Relaxed surfaces of RbZr10N8O4 (P21/m)

Miller indices refer to the conventional cell with roughly a = 5.6 Å, b = 6.5 Å, c = 17.3 Å, beta = 96.2°. A slab's termination, or an adsorbate's site, needn't be the most stable one. Unless it was free, the lattice is the bulk crystal's, which may come from another functional.

A (001) slab (16 N, 8 O, 2 Rb and 20 Zr atoms), relaxed in r2SCAN:
46
Lattice="5.6082 0 0 0 6.4797 0 0 0 33.2192" pbc="T T F"
Rb 3.633 4.86 8.114
O 4.551 3.265 10.236
O 1.792 4.86 10.235
O 4.551 6.454 10.236
O 1.764 1.62 10.283
Zr 2.69 0.005 11.343
Zr 5.492 1.62 11.26
Zr 2.69 3.235 11.343
Zr 5.524 4.86 11.349
N 0.815 0.02 12.579
N 3.654 1.62 12.577
N 0.815 3.22 12.579
N 3.63 4.86 12.586
Zr 1.761 1.62 13.951
Zr 4.567 3.246 13.958
Zr 1.761 4.86 13.963
Zr 4.567 6.474 13.958
N 2.696 0.006 15.308
N 5.495 1.62 15.303
N 2.696 3.234 15.308
N 5.502 4.86 15.309
Zr 0.825 0 16.61
Zr 3.63 1.62 16.619
Zr 0.825 3.24 16.61
Zr 3.627 4.86 16.601
N 1.756 1.62 17.91
N 4.562 3.246 17.911
N 1.763 4.86 17.917
N 4.562 6.474 17.911
Zr 2.691 0.006 19.261
Zr 5.497 1.62 19.256
Zr 2.691 3.234 19.261
Zr 5.497 4.86 19.268
N 3.628 1.62 20.633
N 0.834 3.26 20.64
N 3.604 4.86 20.642
N 0.834 6.46 20.64
Zr 1.734 1.62 21.871
Zr 4.568 3.245 21.876
Zr 4.568 6.475 21.876
Zr 1.766 4.86 21.959
O 5.493 4.86 22.936
O 2.707 0.025 22.984
O 5.466 1.62 22.985
O 2.707 3.215 22.984
Rb 3.624 1.62 25.105

A (121) slab (64 N, 32 O, 8 Rb and 80 Zr atoms), relaxed in r2SCAN with the first 100 atoms held:
184
Lattice="12.9536 0 0 -6.3835 17.791 0 0 0 30.5562" pbc="T T F"
Zr -2.342 13.302 12.425
Zr 0.909 13.302 12.427
Zr 4.143 13.299 12.439
Zr 7.381 13.297 12.429
Zr 2.431 0.898 12.648
Zr 8.913 0.903 12.646
Zr 12.151 0.901 12.636
Zr 5.682 0.897 12.65
N 2.509 11.764 13.037
N 5.779 11.769 13.042
Rb 3.933 6.949 13.081
N -3.948 11.757 13.069
N -0.719 11.753 13.051
N -5.571 17.172 13.274
N -2.332 17.17 13.267
N 0.909 17.157 13.269
N 4.15 17.168 13.276
O 2.449 4.534 13.432
O 8.907 4.521 13.44
O -0.8 4.552 13.448
O 5.671 4.554 13.439
Zr -2.339 10.314 13.695
Zr 0.913 10.33 13.706
Zr 7.377 10.334 13.684
Zr 4.15 10.393 13.705
Zr -3.95 15.696 13.908
Zr -0.72 15.696 13.913
Zr 2.527 15.696 13.908
Zr 5.775 15.697 13.902
Zr 7.288 3.208 14.111
Zr 0.823 3.288 14.121
Zr 4.061 3.267 14.131
Zr 10.525 3.272 14.11
O -0.716 9.049 14.367
O 5.766 9.047 14.377
O 2.531 9.08 14.376
O 8.989 9.068 14.384
N -2.328 14.22 14.542
N 0.904 14.225 14.54
N 4.145 14.236 14.547
N 7.386 14.223 14.549
N 2.433 1.845 14.746
Rb 7.505 6.652 14.734
N 5.659 1.833 14.773
N 8.929 1.838 14.778
N 12.157 1.848 14.764
Zr -3.947 12.703 15.167
Zr -0.713 12.701 15.179
Zr 2.525 12.698 15.169
Zr 5.756 12.704 15.165
Zr 0.826 0.299 15.391
Zr 4.057 0.305 15.387
Zr 7.295 0.302 15.377
Zr 10.529 0.3 15.389
Rb -0.923 6.351 15.822
N -2.347 11.165 15.778
N 0.923 11.17 15.783
N 4.149 11.158 15.81
N 7.378 11.154 15.792
N -3.947 16.558 16.009
N -0.706 16.569 16.016
N 2.526 16.573 16.015
N 5.766 16.571 16.008
O 4.051 3.923 16.181
O 10.546 3.935 16.172
O 0.815 3.956 16.18
O 7.298 3.954 16.189
Zr 2.521 9.736 16.425
Zr 5.758 9.715 16.436
Zr 9.01 9.731 16.446
Zr -0.706 9.795 16.446
Zr -2.329 15.098 16.648
Zr 0.919 15.098 16.643
Zr 4.148 15.098 16.648
Zr 7.377 15.097 16.654
Zr 2.432 2.61 16.851
Zr -0.795 2.669 16.872
Zr 5.669 2.673 16.851
Zr 8.921 2.689 16.861
O 0.91 8.449 17.117
O -2.325 8.482 17.116
O 4.133 8.469 17.125
O 7.382 8.451 17.108
N -3.952 13.626 17.281
N -0.711 13.637 17.288
N 2.53 13.624 17.289
N 5.769 13.622 17.282
N 0.802 1.234 17.514
N 4.072 1.239 17.519
N 7.301 1.25 17.505
N 10.53 1.246 17.487
Rb 2.649 6.054 17.475
Zr -2.331 12.1 17.91
Zr 0.899 12.105 17.906
Zr 4.151 12.105 17.908
Zr 7.384 12.102 17.92
Zr -3.945 17.495 18.118
Zr -0.711 17.492 18.13
Zr 2.54 17.491 18.132
Zr 5.771 17.497 18.128
O 2.448 5.063 7.741
O -0.812 5.214 7.849
O 8.878 5.221 7.874
O 5.712 5.298 7.95
Zr 7.292 4.217 8.634
Zr 0.805 4.334 8.624
Zr 10.529 4.357 8.645
Zr 4.073 4.371 8.661
Rb 7.217 7.602 9.059
N -0.802 2.816 9.26
N 5.646 2.811 9.263
N 8.928 2.81 9.315
N 2.438 2.826 9.361
Zr 0.805 1.389 10.073
Zr 4.061 1.397 10.074
Zr 7.285 1.367 10.082
Zr 10.539 1.394 10.068
O 0.803 5.021 10.534
O 7.297 5.001 10.503
N -0.715 17.646 10.489
N 5.765 17.642 10.485
N -3.949 17.674 10.512
N 2.53 17.663 10.512
O 4.051 5.029 10.578
O 10.541 5.024 10.551
Zr -5.569 16.273 11.266
Zr -2.326 16.276 11.266
Zr 0.899 16.274 11.268
Zr 4.15 16.271 11.27
Zr -0.799 3.688 11.386
Zr 2.417 3.795 11.383
Zr 5.686 3.75 11.402
Zr 8.908 3.812 11.403
Rb -0.825 7.173 11.6
N -3.95 14.748 11.718
N -0.713 14.741 11.729
N 2.522 14.75 11.725
N 5.766 14.751 11.724
N 0.853 2.391 12.043
N 4.031 2.406 12.031
N 7.32 2.401 12.018
N 10.493 2.397 12.035
N -0.738 10.602 18.538
N 2.551 10.597 18.526
N 5.729 10.612 18.513
N 9.042 10.606 18.522
N -5.567 16.043 18.832
N -2.323 16.044 18.832
N 4.148 16.046 18.838
N 0.911 16.053 18.827
Rb 7.407 5.83 18.956
Zr -2.327 9.191 19.154
Zr 4.165 9.208 19.174
Zr 0.896 9.253 19.154
Zr 7.38 9.315 19.171
Zr -3.952 14.522 19.286
Zr -0.701 14.519 19.289
Zr 2.524 14.517 19.29
Zr 5.768 14.521 19.29
O 2.53 7.974 19.978
O 5.779 7.982 20.022
O 8.995 7.979 20.005
N -2.332 13.131 20.045
N 4.148 13.12 20.045
O -0.715 8.002 20.053
N 0.913 13.148 20.067
N 7.387 13.152 20.071
Zr -3.958 11.609 20.488
Zr -0.703 11.636 20.474
Zr 2.521 11.606 20.482
Zr 5.777 11.614 20.484
N -2.346 10.193 21.241
N 4.143 10.177 21.196
N 0.935 10.192 21.293
N 7.384 10.187 21.296
Rb -0.635 5.401 21.497
Zr 2.509 8.632 21.895
Zr 9.006 8.646 21.911
Zr 5.776 8.669 21.932
Zr -0.711 8.786 21.922
O 0.869 7.705 22.606
O -2.296 7.782 22.682
O 7.394 7.789 22.707
O 4.134 7.94 22.816

A (20-5) slab (80 N, 40 O, 10 Rb and 100 Zr atoms), relaxed in r2SCAN:
230
Lattice="6.4797 0 0 0 42.2897 0 0 0 25.5613" pbc="T T F"
Rb 1.62 7.324 7.896
O 1.62 10.318 7.869
O 4.86 10.333 7.947
O 3.245 31.422 8.003
O 6.475 31.422 8.003
N 3.242 1.556 8.075
N 6.477 1.556 8.075
N 1.62 22.711 8.09
N 4.86 22.704 8.079
N 1.62 13.129 8.178
N 4.86 13.132 8.217
N 1.62 16.347 8.168
N 4.86 16.338 8.178
N 1.62 19.496 8.158
N 4.86 19.489 8.152
Rb 4.86 28.787 8.171
N 3.249 34.254 8.222
N 6.471 34.254 8.222
N 3.241 37.475 8.18
N 6.479 37.475 8.18
N 0.002 40.625 8.158
N 3.238 40.625 8.158
Zr 1.62 3.051 8.298
Zr 4.86 3.065 8.293
O 0.027 4.543 8.258
O 3.213 4.543 8.258
Zr 0.008 11.536 8.252
Zr 3.232 11.536 8.252
Zr 3.244 21.076 8.338
Zr 6.476 21.076 8.338
Zr 3.249 24.217 8.3
Zr 6.471 24.217 8.3
O 1.62 25.654 8.279
O 4.86 25.705 8.256
Zr 1.62 32.7 8.258
Zr 4.86 32.652 8.336
Zr 1.62 42.214 8.336
Zr 4.86 42.218 8.335
Zr 0.003 14.766 8.393
Zr 3.237 14.766 8.393
Zr 0 17.927 8.354
Zr 3.24 17.927 8.354
Zr 1.62 35.903 8.4
Zr 4.86 35.89 8.412
Zr 1.62 39.058 8.356
Zr 4.86 39.059 8.36
Rb 1.62 29.893 10.194
O 0 11.596 10.278
O 3.24 11.596 10.278
O 1.62 32.764 10.274
O 4.86 32.77 10.343
N 1.62 3.253 10.445
N 4.86 3.258 10.446
Zr 3.252 4.834 10.395
Zr 6.467 4.834 10.395
N 0.024 24.403 10.448
N 3.216 24.403 10.448
Zr 4.86 25.938 10.424
Zr 1.62 26.014 10.383
Zr 3.248 1.592 10.473
Zr 6.472 1.592 10.473
O 1.62 6.242 10.529
Zr 4.86 13.125 10.538
Zr 1.62 13.178 10.49
N 3.242 17.906 10.52
N 6.477 17.906 10.52
Zr 1.62 19.508 10.528
Zr 4.86 19.524 10.528
N 0.008 21.11 10.517
N 3.232 21.11 10.517
Zr 1.62 22.75 10.481
Zr 4.86 22.746 10.479
O 0.003 27.423 10.547
O 3.237 27.423 10.547
N 4.86 39.042 10.524
N 1.62 39.052 10.519
Zr 3.243 40.658 10.53
Zr 6.476 40.658 10.53
N 4.86 42.246 10.519
N 1.62 42.251 10.515
O 4.86 6.241 10.575
Rb 4.86 9.123 10.598
N 3.262 14.657 10.593
N 6.457 14.657 10.593
Zr 1.62 16.248 10.568
Zr 4.86 16.259 10.562
Zr 0.018 34.286 10.551
Zr 3.222 34.286 10.551
N 1.62 35.805 10.58
N 4.86 35.788 10.612
Zr 0.001 37.397 10.574
Zr 3.239 37.397 10.574
Rb 1.62 10.382 12.542
N 0.011 4.895 12.647
N 3.229 4.895 12.647
N 1.62 26.051 12.643
Zr 1.62 3.216 12.742
Zr 4.86 3.219 12.738
Zr 1.62 6.498 12.722
O 1.62 13.23 12.732
O 4.86 13.238 12.738
Zr 3.244 24.365 12.744
Zr 6.475 24.365 12.744
N 4.86 26.054 12.667
Zr 1.62 -0.004 12.78
Zr 4.86 0.004 12.781
N 0.002 1.608 12.762
N 3.238 1.608 12.762
Zr 4.86 6.456 12.777
O 0.001 7.93 12.786
O 3.239 7.93 12.786
Zr 0.016 14.646 12.81
Zr 3.224 14.646 12.81
Zr 0.004 17.925 12.817
Zr 3.235 17.925 12.817
N 1.62 19.541 12.793
N 4.86 19.529 12.796
Zr 0 21.145 12.781
Zr 3.24 21.145 12.781
N 4.86 22.749 12.768
N 1.62 22.761 12.765
Zr 3.256 27.644 12.751
Zr 6.463 27.644 12.751
O 1.62 29.052 12.824
O 4.86 29.059 12.83
O 3.241 34.36 12.775
O 6.479 34.36 12.775
Zr 1.62 35.833 12.784
Zr 4.86 35.792 12.839
Zr 1.62 39.071 12.823
Zr 4.86 39.074 12.819
N 3.241 40.682 12.799
N 6.478 40.682 12.799
N 1.62 16.235 12.895
N 4.86 16.239 12.918
N 3.25 37.395 12.915
N 6.469 37.395 12.915
Rb 4.86 31.907 13.019
N 1.62 6.501 14.949
N 1.62 0.044 15.042
N 4.86 0.039 15.046
Zr 0.003 1.632 15.031
Zr 3.236 1.632 15.031
N 1.62 3.248 15.037
N 4.86 3.237 15.042
Zr 3.241 4.893 14.988
Zr 6.479 4.893 14.988
N 4.86 6.485 14.981
Zr 3.258 8.004 15.01
Zr 6.462 8.004 15.01
O 3.243 14.866 15.014
O 6.476 14.866 15.014
N 3.248 21.179 15.044
N 6.472 21.179 15.044
Zr 1.62 22.765 15.034
Zr 4.86 22.781 15.033
N 0.003 24.384 15.042
N 3.237 24.384 15.042
Zr 1.62 26.03 15
Zr 4.86 26.042 14.993
N 0.023 27.633 14.968
N 3.217 27.633 14.968
Zr 1.62 29.164 15.024
Rb 1.62 33.167 14.963
O 1.62 36.048 14.986
O 4.86 36.047 15.032
Zr 1.62 16.351 15.137
N 3.264 17.886 15.113
N 6.456 17.886 15.113
Zr 1.62 19.543 15.083
Zr 4.86 19.54 15.081
Zr 4.86 29.111 15.071
N 1.62 39.032 15.116
N 4.86 39.037 15.117
Zr 0.008 40.697 15.088
Zr 3.232 40.697 15.088
O 1.62 9.519 15.218
Zr 4.86 16.276 15.178
Zr 0.012 37.456 15.167
Zr 3.228 37.456 15.167
O 4.86 9.525 15.287
O 0 30.694 15.283
O 3.24 30.694 15.283
Rb 4.86 12.397 15.368
Zr 1.62 6.399 17.149
Zr 1.62 0.072 17.227
Zr 4.86 0.076 17.225
Zr 1.62 3.231 17.201
Zr 4.86 3.231 17.205
Zr 4.86 6.387 17.161
Zr 1.62 9.638 17.225
Zr 0.004 21.214 17.224
Zr 3.236 21.214 17.224
Zr 0 24.363 17.207
Zr 3.239 24.363 17.207
Zr 3.243 27.523 17.169
Zr 6.477 27.523 17.169
N 0.009 8.035 17.339
N 3.231 8.035 17.339
Zr 4.86 9.59 17.304
O 1.62 16.585 17.306
O 4.86 16.635 17.282
Zr 0.009 18.073 17.261
Zr 3.231 18.073 17.261
N 1.62 29.158 17.344
Zr 3.248 30.754 17.309
Zr 6.472 30.754 17.309
O 3.266 37.747 17.304
O 6.453 37.747 17.304
Zr 1.62 39.224 17.268
Zr 4.86 39.238 17.264
N 3.241 1.664 17.403
N 6.478 1.664 17.403
N 0.001 4.814 17.381
N 3.239 4.814 17.381
Rb 1.62 13.503 17.39
N 1.62 22.8 17.409
N 4.86 22.794 17.403
N 4.86 25.942 17.393
N 1.62 25.951 17.384
N 4.86 29.161 17.383
N 1.62 19.586 17.482
N 4.86 19.578 17.471
N 0.003 40.734 17.486
N 3.237 40.734 17.486
O 0.005 10.868 17.559
O 3.235 10.868 17.559
O 1.62 31.957 17.614
O 4.86 31.972 17.693
Rb 4.86 34.966 17.665

A (001) slab (16 N, 8 O, 2 Rb and 20 Zr atoms), relaxed in r2SCAN:
46
Lattice="5.6082 0 0 0 6.4797 0 0 0 33.3435" pbc="T T F"
Rb 5.489 1.62 8.141
O 4.579 0.021 10.31
O 1.742 1.62 10.293
O 4.579 3.219 10.31
O 1.757 4.86 10.327
Zr 2.697 0.009 11.346
Zr 2.697 3.231 11.346
Zr 5.496 4.86 11.338
Zr 5.503 1.62 11.509
N 3.585 1.62 12.644
N 0.845 3.278 12.644
N 3.635 4.86 12.625
N 0.845 6.441 12.644
Zr 4.571 0.016 14.022
Zr 1.759 1.62 14.02
Zr 4.571 3.224 14.022
Zr 1.753 4.86 14.014
N 5.503 1.62 15.389
N 2.696 3.251 15.366
N 5.496 4.86 15.361
N 2.696 6.469 15.366
Zr 0.825 0 16.672
Zr 3.615 1.62 16.666
Zr 0.825 3.24 16.672
Zr 3.642 4.86 16.678
N 4.562 0.011 17.978
N 1.762 1.62 17.982
N 4.562 3.229 17.978
N 1.755 4.86 17.955
Zr 5.505 1.62 19.33
Zr 2.687 3.256 19.321
Zr 5.499 4.86 19.324
Zr 2.687 6.464 19.321
N 0.804 0.038 20.699
N 3.623 1.62 20.718
N 0.804 3.201 20.699
N 3.673 4.86 20.699
Zr 1.755 4.86 21.835
Zr 1.762 1.62 22.006
Zr 4.561 3.249 21.997
Zr 4.561 6.47 21.997
O 5.501 1.62 23.016
O 2.679 3.261 23.034
O 2.679 6.458 23.034
O 5.516 4.86 23.05
Rb 1.768 4.86 25.203

A (20-3) slab (64 N, 32 O, 8 Rb and 80 Zr atoms), relaxed in r2SCAN:
184
Lattice="6.4797 0 0 0 37.0673 0 0 0 28.1441" pbc="T T F"
O 1.62 11.332 7.934
O 0.028 29.76 8.082
O 3.212 29.76 8.082
O 4.86 11.166 8.186
Zr 1.62 30.917 8.623
Zr 0.005 12.28 8.658
Zr 3.235 12.28 8.658
Zr 4.86 30.757 8.673
N 4.86 13.85 9.005
N 3.258 32.408 9.009
N 6.461 32.408 9.009
N 1.62 13.868 9.05
Zr 3.245 15.382 9.593
Zr 6.475 15.382 9.593
Zr 4.86 33.919 9.574
Zr 1.62 33.954 9.571
N 4.86 16.978 9.746
Rb 1.62 27.706 9.657
N 3.241 35.527 9.733
N 6.478 35.527 9.733
N 1.62 16.968 9.765
Zr 3.242 18.437 10.287
Zr 6.478 18.437 10.287
Zr 1.62 36.993 10.258
Zr 4.86 36.985 10.259
N 0 1.483 10.519
N 3.239 1.483 10.519
Rb 4.86 9.438 10.471
N 1.62 19.995 10.54
N 4.86 19.994 10.548
O 0.009 11.853 10.649
O 3.231 11.853 10.649
O 1.62 30.451 10.598
O 4.86 30.433 10.658
Zr 1.62 3.038 11.015
Zr 4.86 3.033 11.018
Zr 0.001 21.537 11.043
Zr 3.239 21.537 11.043
N 0.006 4.635 11.17
N 3.234 4.635 11.17
N 1.62 23.138 11.225
N 4.86 23.14 11.224
Zr 1.62 13.326 11.253
Zr 4.86 13.295 11.27
Zr 0.013 31.848 11.253
Zr 3.227 31.848 11.253
Zr 1.62 6.042 11.747
N 3.245 14.731 11.707
N 6.474 14.731 11.707
N 1.62 33.291 11.664
N 4.86 33.269 11.694
Zr 4.86 6.004 11.756
Zr 3.248 24.555 11.751
Zr 6.471 24.555 11.751
Zr 4.86 16.293 12.048
Zr 3.242 34.846 12.025
Zr 6.478 34.846 12.025
O 0.003 7.495 12.069
O 3.237 7.495 12.069
Zr 1.62 16.289 12.055
O 1.62 25.976 12.081
O 4.86 25.964 12.131
N -0.001 17.946 12.349
N 3.24 17.946 12.349
N 1.62 36.504 12.311
N 4.86 36.496 12.317
Rb 1.62 10.079 12.42
Zr 3.241 0.952 12.838
Zr 6.479 0.952 12.838
Zr 1.62 19.468 12.859
Zr 4.86 19.471 12.865
Rb 4.86 28.862 12.959
N 1.62 2.503 13.09
N 4.86 2.494 13.093
N 0.001 21.016 13.121
N 3.238 21.016 13.121
O 1.62 12.837 13.436
O 4.86 12.858 13.438
O 0 31.38 13.427
O 3.24 31.38 13.427
Zr 3.244 4.069 13.505
Zr 6.476 4.069 13.505
Zr 1.62 22.58 13.545
Zr 4.86 22.579 13.547
N 1.62 5.729 13.837
N 4.86 5.726 13.85
N 0.014 24.233 13.844
N 3.226 24.233 13.844
Zr 1.62 32.806 13.816
Zr 0.014 14.198 13.854
Zr 3.226 14.198 13.854
Zr 4.86 32.733 13.861
Zr 3.254 7.256 14.29
Zr 6.466 7.256 14.29
N 1.62 15.727 14.294
N 4.86 15.725 14.307
Zr 4.86 25.715 14.328
Zr 1.62 25.788 14.283
N 3.254 34.288 14.3
N 6.466 34.288 14.3
Zr 0.004 17.385 14.639
Zr 3.236 17.385 14.639
Zr 1.62 35.942 14.597
Zr 4.86 35.941 14.599
O 1.62 8.596 14.707
O 4.86 8.617 14.708
O 0 27.14 14.717
O 3.239 27.14 14.717
N 3.241 0.437 15.023
N 6.478 0.437 15.023
N 1.62 18.959 15.051
N 4.86 18.951 15.054
Rb 1.62 29.659 15.185
Zr 1.62 1.983 15.279
Zr 4.86 1.985 15.285
Zr 0.001 20.501 15.306
Zr 3.239 20.501 15.306
Rb 4.86 11.375 15.725
N 0.001 3.508 15.795
N 3.239 3.508 15.795
N 1.62 22.024 15.827
N 4.86 22.017 15.833
O 1.62 32.557 16.013
Zr 1.62 5.161 16.097
Zr 4.86 5.164 16.089
O 3.243 13.959 16.075
O 6.477 13.959 16.075
Zr 0.002 23.675 16.119
Zr 3.238 23.675 16.119
O 4.86 32.545 16.063
N 0.006 6.723 16.437
N 3.234 6.723 16.437
Zr 1.62 15.45 16.388
Zr 4.86 15.412 16.397
N 1.62 25.251 16.45
Zr 0.008 33.966 16.393
Zr 3.232 33.966 16.393
N 4.86 25.23 16.48
Zr 4.86 8.128 16.891
Zr 1.62 8.158 16.874
Zr 3.253 26.672 16.891
Zr 6.466 26.672 16.891
N 1.62 35.381 16.92
N 4.86 35.383 16.919
N 3.246 16.819 16.974
N 6.474 16.819 16.974
Zr 1.62 18.421 17.126
Zr 4.86 18.415 17.129
Zr 3.241 36.983 17.101
Zr 6.479 36.983 17.101
O 3.249 9.601 17.495
O 6.471 9.601 17.495
O 1.62 28.088 17.486
O 4.86 28.07 17.546
N 1.62 1.46 17.596
N 4.86 1.458 17.604
N 0 19.971 17.625
N 3.24 19.971 17.625
Rb 1.62 12.015 17.673
Zr 0.002 3.017 17.857
Zr 3.238 3.017 17.857
Zr 1.62 21.536 17.885
Zr 4.86 21.527 17.886
N 1.62 4.476 18.398
N 4.86 4.486 18.379
N 0.001 22.994 18.411
N 3.238 22.994 18.411
Rb 4.86 30.814 18.487
Zr 0.005 6.071 18.551
Zr 3.235 6.071 18.551
Zr 1.62 24.601 18.57
Zr 4.86 24.567 18.573
N 1.62 7.604 19.139
N 4.86 7.585 19.094
N 0.019 26.112 19.135
N 3.221 26.112 19.135
Zr 3.245 9.174 19.486
Zr 6.475 9.174 19.486
Zr 4.86 27.604 19.521
Zr 1.62 27.764 19.471
O 1.62 10.288 19.958
O 3.268 28.761 20.062
O 6.452 28.761 20.062
O 4.86 10.121 20.21

A (011) slab (32 N, 16 O, 4 Rb and 40 Zr atoms), relaxed in r2SCAN with the first 33 atoms held:
92
Lattice="5.6082 0 0 1.9794 18.5499 0 0 0 27.9415" pbc="T T F"
N 5.617 7.742 11.799
Zr 5.708 16.409 12.026
N 0.933 2.173 12.141
Zr 3.737 6.449 12.281
O 3.831 15.406 12.4
O 6.546 10.518 12.487
Zr 4.666 0.91 12.626
N 1.867 5.185 12.752
Zr 4.676 9.485 12.892
N 4.774 18.164 13.08
Zr 5.619 3.961 13.209
Rb 2.117 13.265 13.198
N 2.814 8.294 13.302
Zr 2.912 16.996 13.549
N 3.737 2.752 13.66
Zr 0.943 7.018 13.807
O 6.65 15.95 13.92
O 3.735 11.056 14.022
Zr 1.866 1.469 14.138
N 4.675 5.746 14.267
Zr 1.866 9.988 14.42
N 5.624 0.193 14.614
Zr 2.804 4.527 14.727
N 5.592 8.861 14.84
Zr 5.722 17.616 15.034
N 0.933 3.308 15.187
Zr 3.743 7.585 15.315
O 3.852 16.548 15.432
O 6.546 11.654 15.533
Zr 4.666 2.036 15.646
N 1.871 6.302 15.794
Zr 4.676 10.607 15.904
N 2.795 0.76 16.151
O 3.473 8.819 8.028
Zr 3.705 17.81 8.261
N 4.467 3.491 8.412
Zr 1.799 7.771 8.473
N 2.075 16.571 8.697
Zr 2.835 2.329 8.777
N 5.583 6.657 8.922
Zr 5.809 15.533 9.026
N 0.942 1.01 9.09
Zr 3.885 5.266 9.283
O 4.165 14.303 9.422
O 6.49 9.329 9.473
Zr 4.568 8.391 9.634
Zr 6.683 18.331 9.645
N 1.903 3.985 9.753
Zr 5.642 2.789 10.034
Rb 5.478 11.982 10.117
N 4.743 17.051 10.082
N 2.799 7.148 10.261
Zr 3.032 15.645 10.384
N 3.728 1.634 10.624
Zr 0.971 5.813 10.731
O 6.715 14.829 10.847
O 3.759 9.894 11.01
Zr 1.893 0.295 11.119
N 4.678 4.617 11.207
Zr 1.858 8.89 11.374
N 1.963 17.608 11.595
Zr 2.821 3.383 11.722
Rb 5.358 14.3 16.107
Zr 5.587 5.097 16.217
N 2.817 9.44 16.361
Zr 2.929 18.144 16.555
N 3.733 3.869 16.734
Zr 0.918 8.198 16.823
O 6.647 17.112 16.931
O 3.707 12.21 17.076
Zr 1.838 2.675 17.196
N 4.682 6.858 17.318
Zr 1.787 11.406 17.507
N 5.594 1.338 17.658
Zr 2.77 5.705 17.909
N 5.666 10.017 17.865
N 0.901 4.505 18.178
Zr 3.791 0.078 18.271
Zr 3.716 8.727 18.292
O 6.267 12.827 18.4
O 3.851 17.703 18.469
Zr 4.516 3.216 18.684
N 1.871 7.491 18.861
Zr 4.613 11.573 18.893
N 2.808 1.809 19.024
Zr 5.584 6.17 19.158
N 2.739 10.515 19.221
Rb 1.943 15.407 19.222
Zr 0.952 0.765 19.468
N 3.954 5.004 19.53
Zr 1.106 9.274 19.673
O 6.929 18.076 19.83
